Relaxed crystal structures

NiBi (Cmcm), relaxed in LDA:
{"group": "Cmcm", "cell": {"a": 3.66, "b": 9.852, "c": 3.931}, "sites": [["Ni", "4c", 0, 0.0764, 0.25], ["Bi", "4c", 0, 0.3601, 0.25]]}

NiP (Cmcm), relaxed in r2SCAN:
{"group": "Cmcm", "cell": {"a": 3.395, "b": 11.43, "c": 2.627}, "sites": [["Ni", "4c", 0, 0.1837, 0.25], ["P", "4c", 0, 0.3901, 0.25]]}

NiS (Cmcm), relaxed in r2SCAN:
{"group": "Cmcm", "cell": {"a": 4.32, "b": 6.148, "c": 4.248}, "sites": [["Ni", "4c", 0, 0.1201, 0.25], ["S", "4c", 0, 0.7522, 0.25]]}

NiP (Cmcm), relaxed in r2SCAN:
{"group": "Cmcm", "cell": {"a": 3.354, "b": 7.362, "c": 4.283}, "sites": [["Ni", "4c", 0, 0.0961, 0.25], ["P", "4c", 0, 0.7945, 0.25]]}

NiSi (Cmcm), relaxed in r2SCAN:
{"group": "Cmcm", "cell": {"a": 2.828, "b": 8.232, "c": 4.269}, "sites": [["Ni", "4c", 0, 0.0846, 0.25], ["Si", "4c", 0, 0.8021, 0.25]]}

NiAs (Cmcm), relaxed in r2SCAN:
{"group": "Cmcm", "cell": {"a": 3.63, "b": 7.603, "c": 4.504}, "sites": [["Ni", "4c", 0, 0.0957, 0.25], ["As", "4c", 0, 0.7924, 0.25]]}

NiSe (Cmcm), relaxed in r2SCAN:
{"group": "Cmcm", "cell": {"a": 4.593, "b": 6.431, "c": 4.394}, "sites": [["Ni", "4c", 0, 0.1117, 0.25], ["Se", "4c", 0, 0.7426, 0.25]]}

NiSe (Cmcm), relaxed in LDA:
{"group": "Cmcm", "cell": {"a": 4.449, "b": 6.401, "c": 4.308}, "sites": [["Ni", "4c", 0, 0.1063, 0.25], ["Se", "4c", 0, 0.7428, 0.25]]}

NiTe (Cmcm), relaxed in r2SCAN:
{"group": "Cmcm", "cell": {"a": 4.925, "b": 6.966, "c": 4.548}, "sites": [["Ni", "4c", 0, 0.0987, 0.25], ["Te", "4c", 0, 0.7331, 0.25]]}
